Relaxed structures from a DFT study of these cases:
- MoCl5 adsorbed on a full inhibitor layer of trimethoxy(phenyl)silane (bound by SiPh(OMe)3 → SiC9H13O3* + ½ H2; 1.3 per nm²) on bare W(110)
- MoCl5 adsorbed on a full inhibitor layer of trimethoxy(phenyl)silane (bound by SiPh(OMe)3 → SiC9H13O3* + ½ H2; 1.3 per nm²), less one molecule per cell, on bare W(110)
- the reaction MoCl5 → MoCl4* + Cl* at a full inhibitor layer of trimethoxy(phenyl)silane (bound by SiPh(OMe)3 → SiC9H13O3* + ½ H2; 1.3 per nm²), less one molecule per cell, on bare W(110)

They can include metastable forms and reference structures, such as a clean host or a free molecule. Learned potentials proposed many of the starting structures, and made any amorphous part.

A slab (C18Cl5H26MoO6Si2W84, net moment 3 μB), relaxed in r2SCAN+rVV10 with the first 42 atoms held:
142
Lattice="12.9382 0 0 -5.9863 11.47 0 0 0 25" pbc="T T F"
W 3.862 0.273 6
W 11.586 0.819 6
W 6.373 1.365 6
W 1.159 1.912 6
W 8.883 2.458 6
W 3.669 3.004 6
W -1.545 3.55 6
W 6.179 4.096 6
W 0.965 4.643 6
W 8.69 5.189 6
W 3.476 5.735 6
W -1.738 6.281 6
W 5.986 6.827 6
W 0.772 7.374 6
W 8.497 7.92 6
W 3.283 8.466 6
W -1.931 9.012 6
W 5.793 9.558 6
W 0.579 10.104 6
W -4.635 10.651 6
W 3.09 11.197 6
W 0 0 8.235
W 7.724 0.546 8.235
W 2.51 1.092 8.235
W 10.235 1.639 8.235
W 5.021 2.185 8.235
W -0.193 2.731 8.235
W 7.531 3.277 8.235
W 2.317 3.823 8.235
W 10.042 4.37 8.235
W 4.828 4.916 8.235
W -0.386 5.462 8.235
W 7.338 6.008 8.235
W 2.124 6.554 8.235
W -3.09 7.101 8.235
W 4.635 7.647 8.235
W -0.579 8.193 8.235
W 7.145 8.739 8.235
W 1.931 9.285 8.235
W -3.283 9.832 8.235
W 4.441 10.378 8.235
W -0.772 10.924 8.235
W 3.872 0.256 10.446
W -1.56 3.537 10.443
W 5.973 6.844 10.444
W 11.588 0.838 10.475
W 6.37 1.373 10.486
W 1.155 1.901 10.454
W 8.879 2.474 10.502
W 3.671 2.982 10.459
W 6.181 4.109 10.473
W 0.962 4.646 10.476
W 8.688 5.206 10.503
W 3.465 5.711 10.483
W -1.721 6.269 10.474
W 0.787 7.378 10.473
W 8.485 7.925 10.487
W 3.279 8.447 10.461
W -1.937 9.001 10.496
W 5.785 9.579 10.452
W 0.58 10.094 10.473
W -4.625 10.659 10.486
W 3.09 11.213 10.472
W 7.734 0.539 12.622
W 5.006 2.21 12.595
W -0.19 2.756 12.646
W 4.845 4.909 12.631
W -0.337 5.467 12.592
W 4.648 7.63 12.555
W 1.958 9.278 12.63
W 4.484 10.372 12.577
W -0.837 10.917 12.65
W 2.479 1.096 12.66
W 10.221 1.624 12.742
W 10.014 4.369 12.695
W 7.231 5.996 12.697
W 2.189 6.55 12.72
W -2.965 7.081 12.75
W -0.482 8.187 12.697
W 7.199 8.744 12.688
W -3.334 9.86 12.674
W 6.899 11.439 12.716
W 7.466 3.231 12.761
W 2.361 3.824 12.76
C -4.223 8.352 14.211
C 0.643 1.166 14.342
C 9.246 5.69 14.383
C 7.511 7.454 14.538
C 7.826 6.03 14.729
C 2.045 1.063 14.786
C 2.817 2.277 14.829
C -0.033 2.41 14.76
C 0.725 3.624 14.773
Cl 2.146 10.646 14.784
O 9.956 1.685 14.921
Si 9.504 3.357 14.899
C 2.188 3.603 14.908
C -3.005 7.997 14.901
O 7.803 3.238 14.965
C -2.724 6.613 14.962
H 0.219 4.525 15.136
O 2.57 6.412 15.075
H 3.836 2.221 15.212
H 6.755 7.84 15.228
Cl 0.079 8.071 15.171
Cl -1.083 11.121 15.157
H 2.381 0.19 15.331
H -0.956 2.385 15.305
H 4.308 7.536 15.315
H -2.328 8.725 15.327
H -1.796 6.254 15.392
H 7.306 5.485 15.505
H 2.778 8.423 15.484
H 10.967 0.048 15.643
C 3.282 7.496 15.71
H 7.16 1.425 15.751
Si 2.932 4.96 15.849
H 6.039 2.8 15.907
C 10.387 0.881 16.042
C 7.083 2.493 15.958
O 4.549 4.794 15.983
O 10.061 3.677 16.407
H 9.52 0.515 16.587
Mo 0.448 9.954 16.596
H 11 1.483 16.709
H 3.305 7.349 16.793
H 7.504 2.71 16.942
H 5.653 6.278 16.93
H 8.975 5.366 16.998
C 5.291 5.263 17.113
H 0.647 6.246 17.228
H 6.147 4.605 17.257
C 9.728 4.667 17.367
O 2.39 5.107 17.377
H 0.412 4.517 17.607
H -2.317 5.234 17.635
C 1.052 5.388 17.774
H 4.678 5.253 18.015
Cl -1.189 9.339 18.134
Cl 2.13 10.215 18.189
H 9.347 4.169 18.263
H 1.058 5.623 18.838

A slab (C18Cl5H26MoO6Si2W84, net moment 0.5 μB), relaxed in r2SCAN+rVV10 with the first 42 atoms held:
142
Lattice="12.9382 0 0 -5.9863 11.47 0 0 0 25" pbc="T T F"
W 3.862 0.273 6
W 11.586 0.819 6
W 6.373 1.365 6
W 1.159 1.912 6
W 8.883 2.458 6
W 3.669 3.004 6
W -1.545 3.55 6
W 6.179 4.096 6
W 0.965 4.643 6
W 8.69 5.189 6
W 3.476 5.735 6
W -1.738 6.281 6
W 5.986 6.827 6
W 0.772 7.374 6
W 8.497 7.92 6
W 3.283 8.466 6
W -1.931 9.012 6
W 5.793 9.558 6
W 0.579 10.104 6
W -4.635 10.651 6
W 3.09 11.197 6
W 0 0 8.235
W 7.724 0.546 8.235
W 2.51 1.092 8.235
W 10.235 1.639 8.235
W 5.021 2.185 8.235
W -0.193 2.731 8.235
W 7.531 3.277 8.235
W 2.317 3.823 8.235
W 10.042 4.37 8.235
W 4.828 4.916 8.235
W -0.386 5.462 8.235
W 7.338 6.008 8.235
W 2.124 6.554 8.235
W -3.09 7.101 8.235
W 4.635 7.647 8.235
W -0.579 8.193 8.235
W 7.145 8.739 8.235
W 1.931 9.285 8.235
W -3.283 9.832 8.235
W 4.441 10.378 8.235
W -0.772 10.924 8.235
W 3.873 0.264 10.434
W -1.556 3.533 10.449
W 3.313 8.451 10.416
W 0.575 10.117 10.445
W 11.58 0.83 10.487
W 6.365 1.373 10.51
W 1.143 1.909 10.451
W 8.872 2.464 10.523
W 3.67 2.993 10.47
W 6.178 4.111 10.495
W 0.956 4.638 10.48
W 8.682 5.2 10.505
W 3.481 5.703 10.468
W -1.722 6.256 10.468
W 5.977 6.839 10.46
W 0.789 7.376 10.453
W 8.49 7.923 10.487
W -1.936 9.003 10.493
W 5.796 9.578 10.452
W -4.624 10.655 10.473
W 3.097 11.217 10.476
W 4.592 7.642 12.544
W 2.003 9.286 12.546
W 2.493 1.079 12.604
W 4.982 2.227 12.624
W -0.378 5.441 12.615
W 2.119 6.55 12.607
W 4.476 10.402 12.64
W 7.656 0.511 12.732
W -0.161 2.754 12.682
W 10.026 4.355 12.697
W 4.792 4.952 12.705
W 7.244 6.009 12.721
W -2.954 7.054 12.723
W -0.488 8.259 12.66
W 7.207 8.741 12.682
W -3.333 9.848 12.668
W -0.832 10.92 12.705
W 6.894 11.421 12.697
W 10.197 1.607 12.762
W 7.448 3.256 12.774
W 2.344 3.823 12.783
C -4.061 8.367 14.199
C 0.683 1.1 14.32
C 9.248 5.666 14.384
C 7.638 7.535 14.537
Cl 0.584 6.916 14.635
C 2.101 0.928 14.707
C 2.931 2.119 14.684
C 7.856 6.086 14.748
Cl 3.54 9.223 14.69
C 0.066 2.344 14.797
Mo 0.853 9.66 14.775
O 10.062 1.753 14.938
O 7.795 3.263 14.934
Si 9.496 3.387 14.925
C 0.876 3.504 14.92
C 2.33 3.459 14.934
C -2.659 6.526 14.927
C -2.847 7.92 14.868
H 3.961 2.014 15.054
Cl 7.591 0.398 15.173
H 6.932 7.985 15.239
Cl -1.262 10.77 15.152
H 2.387 0.056 15.28
H -0.884 2.355 15.296
H -1.743 6.107 15.327
H -2.102 8.595 15.268
H 0.421 4.383 15.363
O 4.338 5.432 15.435
H 5.303 7.223 15.539
H 11.382 0.336 15.63
H 7.357 5.629 15.592
H 6.148 4.116 15.817
C 10.531 0.903 16.01
H 6.275 2.36 16.001
C 6.832 3.295 16.001
Si 3.202 4.485 16.163
C 4.853 6.511 16.223
H 9.736 0.225 16.308
O 10.002 3.706 16.452
H 10.822 1.533 16.849
H 4.047 7.015 16.761
H 5.603 6.149 16.933
H 7.35 3.411 16.954
O 2.102 5.375 16.958
H 9.051 5.472 17.046
Cl 1.055 9.112 17.112
O 4.07 3.568 17.209
C 9.785 4.742 17.39
H 2.464 2.271 17.586
H -2.213 5.263 17.586
H 4.091 1.593 17.785
C 3.482 2.488 17.929
H 9.434 4.294 18.323
C 2.142 5.784 18.322
H 2.026 6.867 18.365
H 3.08 5.491 18.801
H 1.313 5.315 18.857
H 3.45 2.731 18.993

A slab (C18Cl5H26MoO6Si2W84, net moment 2.9 μB), relaxed in r2SCAN+rVV10 with the first 42 atoms held:
142
Lattice="12.9382 0 0 -5.9863 11.47 0 0 0 25" pbc="T T F"
W 3.862 0.273 6
W 11.586 0.819 6
W 6.373 1.365 6
W 1.159 1.912 6
W 8.883 2.458 6
W 3.669 3.004 6
W -1.545 3.55 6
W 6.179 4.096 6
W 0.965 4.643 6
W 8.69 5.189 6
W 3.476 5.735 6
W -1.738 6.281 6
W 5.986 6.827 6
W 0.772 7.374 6
W 8.497 7.92 6
W 3.283 8.466 6
W -1.931 9.012 6
W 5.793 9.558 6
W 0.579 10.104 6
W -4.635 10.651 6
W 3.09 11.197 6
W 0 0 8.235
W 7.724 0.546 8.235
W 2.51 1.092 8.235
W 10.235 1.639 8.235
W 5.021 2.185 8.235
W -0.193 2.731 8.235
W 7.531 3.277 8.235
W 2.317 3.823 8.235
W 10.042 4.37 8.235
W 4.828 4.916 8.235
W -0.386 5.462 8.235
W 7.338 6.008 8.235
W 2.124 6.554 8.235
W -3.09 7.101 8.235
W 4.635 7.647 8.235
W -0.579 8.193 8.235
W 7.145 8.739 8.235
W 1.931 9.285 8.235
W -3.283 9.832 8.235
W 4.441 10.378 8.235
W -0.772 10.924 8.235
W 3.873 0.256 10.446
W -1.559 3.536 10.442
W 5.973 6.845 10.443
W 11.588 0.838 10.475
W 6.371 1.374 10.487
W 1.156 1.901 10.455
W 8.879 2.473 10.503
W 3.672 2.981 10.459
W 6.18 4.11 10.471
W 0.963 4.645 10.476
W 8.687 5.205 10.502
W 3.465 5.711 10.482
W -1.721 6.27 10.472
W 0.788 7.379 10.475
W 8.484 7.925 10.486
W 3.278 8.449 10.462
W -1.938 9 10.495
W 5.785 9.579 10.452
W 0.579 10.093 10.476
W -4.625 10.659 10.487
W 3.089 11.213 10.474
W 7.731 0.54 12.627
W 5.007 2.211 12.596
W -0.188 2.752 12.647
W 4.845 4.912 12.629
W -0.335 5.464 12.587
W 4.649 7.63 12.556
W 1.955 9.284 12.641
W 4.483 10.37 12.576
W -0.838 10.914 12.646
W 2.481 1.095 12.664
W 10.221 1.625 12.743
W 10.016 4.369 12.69
W 7.23 5.998 12.694
W 2.191 6.553 12.714
W -2.967 7.08 12.746
W -0.485 8.184 12.699
W 7.196 8.745 12.688
W -3.336 9.858 12.674
W 6.897 11.441 12.717
W 7.465 3.235 12.761
W 2.365 3.824 12.76
C -4.222 8.352 14.21
C 0.643 1.171 14.341
C 9.244 5.687 14.383
C 7.512 7.454 14.536
C 7.823 6.03 14.725
C 2.048 1.069 14.782
C 2.819 2.288 14.813
C -0.032 2.414 14.761
C 0.722 3.63 14.765
Cl 2.101 10.656 14.814
O 9.952 1.688 14.915
O 7.8 3.252 14.948
Si 9.5 3.362 14.895
C 2.186 3.614 14.902
C -3.005 7.992 14.899
C -2.726 6.608 14.96
H 0.216 4.532 15.127
O 2.564 6.419 15.081
H 3.837 2.237 15.2
H 6.755 7.84 15.226
Cl 0.067 8.05 15.155
Cl -1.088 11.126 15.171
H 2.375 0.206 15.347
H -0.963 2.395 15.294
H 4.295 7.546 15.348
H -2.321 8.717 15.319
H -1.792 6.252 15.377
H 7.301 5.487 15.503
H 2.762 8.431 15.478
H 10.907 0.018 15.633
H 7.105 1.451 15.709
C 3.262 7.505 15.722
C 7.06 2.514 15.933
H 6.026 2.857 15.892
Si 2.924 4.965 15.852
C 10.374 0.88 16.037
O 4.541 4.81 15.996
O 10.066 3.675 16.401
H 9.502 0.569 16.609
Mo 0.375 9.98 16.615
H 11.033 1.461 16.679
H 3.267 7.358 16.806
H 7.493 2.693 16.919
H 5.643 6.285 16.957
H 8.861 5.247 17.072
C 5.279 5.269 17.133
H 0.58 6.17 17.21
H 6.133 4.609 17.276
C 9.731 4.656 17.368
O 2.372 5.108 17.378
H -2.368 5.337 17.519
H 0.418 4.435 17.606
C 1.019 5.335 17.766
H 4.661 5.254 18.031
Cl -1.004 8.958 18.187
Cl 1.468 11.31 18.196
H 9.516 4.148 18.311
H 1.012 5.582 18.827

A slab (C9Cl5H13MoO3SiW84), relaxed in r2SCAN+rVV10 with the first 42 atoms held:
116
Lattice="12.9382 0 0 -5.9863 11.47 0 0 0 25" pbc="T T F"
W 3.862 0.273 6
W 11.586 0.819 6
W 6.373 1.365 6
W 1.159 1.912 6
W 8.883 2.458 6
W 3.669 3.004 6
W -1.545 3.55 6
W 6.179 4.096 6
W 0.965 4.643 6
W 8.69 5.189 6
W 3.476 5.735 6
W -1.738 6.281 6
W 5.986 6.827 6
W 0.772 7.374 6
W 8.497 7.92 6
W 3.283 8.466 6
W -1.931 9.012 6
W 5.793 9.558 6
W 0.579 10.104 6
W -4.635 10.651 6
W 3.09 11.197 6
W 0 0 8.235
W 7.724 0.546 8.235
W 2.51 1.092 8.235
W 10.235 1.639 8.235
W 5.021 2.185 8.235
W -0.193 2.731 8.235
W 7.531 3.277 8.235
W 2.317 3.823 8.235
W 10.042 4.37 8.235
W 4.828 4.916 8.235
W -0.386 5.462 8.235
W 7.338 6.008 8.235
W 2.124 6.554 8.235
W -3.09 7.101 8.235
W 4.635 7.647 8.235
W -0.579 8.193 8.235
W 7.145 8.739 8.235
W 1.931 9.285 8.235
W -3.283 9.832 8.235
W 4.441 10.378 8.235
W -0.772 10.924 8.235
W -1.561 3.56 10.435
W 3.872 0.276 10.46
W 11.592 0.824 10.482
W 6.349 1.362 10.466
W 1.154 1.904 10.463
W 8.888 2.463 10.459
W 3.67 3.004 10.486
W 6.178 4.092 10.479
W 0.958 4.656 10.472
W 8.689 5.203 10.46
W 3.464 5.705 10.493
W -1.723 6.304 10.473
W 5.978 6.809 10.482
W 0.791 7.381 10.48
W 8.499 7.924 10.46
W 3.291 8.437 10.46
W -1.913 9.033 10.501
W 5.803 9.563 10.46
W 0.584 10.115 10.49
W -4.624 10.657 10.482
W 3.105 11.188 10.467
W 7.74 0.6 12.612
W 5.078 2.192 12.625
W -0.239 2.755 12.631
W 7.542 3.34 12.613
W 10.019 4.39 12.583
W -0.399 5.509 12.603
W 7.367 6.015 12.63
W -3.098 7.105 12.631
W 4.658 7.607 12.565
W 7.169 8.724 12.627
W -3.324 9.821 12.609
W 4.492 10.382 12.636
W 2.473 1.109 12.666
W 10.225 1.676 12.67
W 2.301 3.843 12.73
W -0.593 8.189 12.705
W 1.948 9.271 12.657
W 6.905 11.404 12.735
W 4.824 4.905 12.762
W 2.124 6.552 12.753
W -0.777 10.935 12.781
C 0.602 1.143 14.347
C -0.148 2.361 14.746
Mo 1.201 10.698 14.748
C 1.991 1.094 14.836
Cl 8.768 1.281 14.819
C 0.574 3.618 14.752
Cl 3.474 9.518 14.787
Cl 5.377 0.914 14.922
C 2.034 3.615 14.915
Cl -0.909 9.317 14.922
C 2.679 2.326 14.96
O 4.618 4.984 14.978
O 2.278 6.455 15.013
H 0.041 4.503 15.113
H 2.384 0.207 15.318
H -1.076 2.266 15.298
H 3.676 2.319 15.378
Si 3.021 5.028 15.474
H 6.42 5.799 15.563
H 6.293 4.024 15.715
H 0.379 6.732 15.831
H 1.421 8.169 15.781
C 5.775 4.972 15.861
C 1.395 7.104 15.973
H 5.439 5.088 16.888
H 1.761 6.912 16.978
O 3.176 5.077 17.098
Cl 1.344 10.699 17.162
H 2.12 3.379 17.689
C 2.33 4.398 18.022
H 1.383 4.93 18.148
H 2.845 4.364 18.981

A slab (C9Cl5H13MoO3SiW84, net moment 1.6 μB), relaxed in r2SCAN+rVV10 with the first 42 atoms held:
116
Lattice="12.9382 0 0 -5.9863 11.47 0 0 0 25" pbc="T T F"
W 3.862 0.273 6
W 11.586 0.819 6
W 6.373 1.365 6
W 1.159 1.912 6
W 8.883 2.458 6
W 3.669 3.004 6
W -1.545 3.55 6
W 6.179 4.096 6
W 0.965 4.643 6
W 8.69 5.189 6
W 3.476 5.735 6
W -1.738 6.281 6
W 5.986 6.827 6
W 0.772 7.374 6
W 8.497 7.92 6
W 3.283 8.466 6
W -1.931 9.012 6
W 5.793 9.558 6
W 0.579 10.104 6
W -4.635 10.651 6
W 3.09 11.197 6
W 0 0 8.235
W 7.724 0.546 8.235
W 2.51 1.092 8.235
W 10.235 1.639 8.235
W 5.021 2.185 8.235
W -0.193 2.731 8.235
W 7.531 3.277 8.235
W 2.317 3.823 8.235
W 10.042 4.37 8.235
W 4.828 4.916 8.235
W -0.386 5.462 8.235
W 7.338 6.008 8.235
W 2.124 6.554 8.235
W -3.09 7.101 8.235
W 4.635 7.647 8.235
W -0.579 8.193 8.235
W 7.145 8.739 8.235
W 1.931 9.285 8.235
W -3.283 9.832 8.235
W 4.441 10.378 8.235
W -0.772 10.924 8.235
W 3.88 0.275 10.447
W 11.604 0.812 10.476
W 6.375 1.382 10.477
W 1.162 1.903 10.459
W 8.889 2.481 10.471
W 3.671 3.007 10.471
W -1.567 3.542 10.46
W 6.152 4.109 10.452
W 0.953 4.649 10.479
W 8.673 5.186 10.473
W 3.456 5.728 10.499
W -1.743 6.267 10.483
W 5.978 6.822 10.467
W 0.774 7.377 10.471
W 8.502 7.923 10.463
W 3.284 8.459 10.476
W -1.929 9.012 10.469
W 5.8 9.556 10.455
W 0.586 10.104 10.471
W -4.616 10.655 10.487
W 3.104 11.201 10.482
W 7.767 0.609 12.595
W 5.039 2.18 12.636
W -0.391 5.476 12.598
W 7.342 6.044 12.6
W -3.092 7.099 12.626
W 4.644 7.705 12.592
W -0.606 8.154 12.622
W 7.16 8.741 12.627
W 1.907 9.282 12.648
W -3.258 9.802 12.632
W -0.77 10.883 12.619
W 2.555 1.109 12.676
W 10.266 1.623 12.697
W -0.167 2.731 12.657
W 7.49 3.35 12.679
W 2.329 3.852 12.723
W 4.813 4.981 12.697
W 4.454 10.365 12.7
W 6.972 11.401 12.704
W 10.011 4.329 12.768
W 2.115 6.597 12.757
C 0.725 1.122 14.325
Cl 0.955 10.72 14.55
C 2.11 1.045 14.82
C 0.006 2.34 14.774
Mo 8.855 2.574 14.769
C 0.742 3.57 14.823
Cl 10.375 0.173 14.863
C 2.851 2.258 14.92
Cl 6.317 2.527 14.866
C 2.203 3.566 14.916
O 4.675 5.111 14.948
O 2.248 6.421 14.986
H 0.224 4.455 15.199
Cl 10.288 4.528 15.203
H 2.484 0.144 15.292
H 3.853 2.207 15.332
H -0.922 2.253 15.326
H 6.685 5.328 15.328
Si 3.088 5.05 15.465
H 2.437 8.373 15.645
H 0.791 7.682 15.711
C 5.743 5.633 15.787
H 5.676 6.723 15.811
C 1.849 7.486 15.885
H 5.653 5.209 16.784
H 2.032 7.176 16.912
Cl 8.72 2.257 17.13
O 3.244 5.159 17.085
H 2.013 3.592 17.701
C 2.326 4.59 18.017
H 1.439 5.221 18.123
H 2.829 4.522 18.98
